Relaxed crystal structures

VMo7 (P4/mmm), relaxed in r2SCAN:
{"group": "P4/mmm", "cell": {"a": 4.426, "c": 6.265}, "sites": [["V", "1a", 0, 0, 0], ["Mo", "1b", 0, 0, 0.5], ["Mo", "1c", 0.5, 0.5, 0], ["Mo", "1d", 0.5, 0.5, 0.5], ["Mo", "4i", 0, 0.5, 0.2478]]}

VW7 (P4/mmm), relaxed in r2SCAN:
{"group": "P4/mmm", "cell": {"a": 4.446, "c": 6.294}, "sites": [["V", "1a", 0, 0, 0], ["W", "1b", 0, 0, 0.5], ["W", "1c", 0.5, 0.5, 0], ["W", "1d", 0.5, 0.5, 0.5], ["W", "4i", 0, 0.5, 0.2473]]}

TaMo7 (P4/mmm), relaxed in r2SCAN:
{"group": "P4/mmm", "cell": {"a": 4.478, "c": 6.342}, "sites": [["Ta", "1a", 0, 0, 0], ["Mo", "1b", 0, 0, 0.5], ["Mo", "1c", 0.5, 0.5, 0], ["Mo", "1d", 0.5, 0.5, 0.5], ["Mo", "4i", 0, 0.5, 0.2529]]}
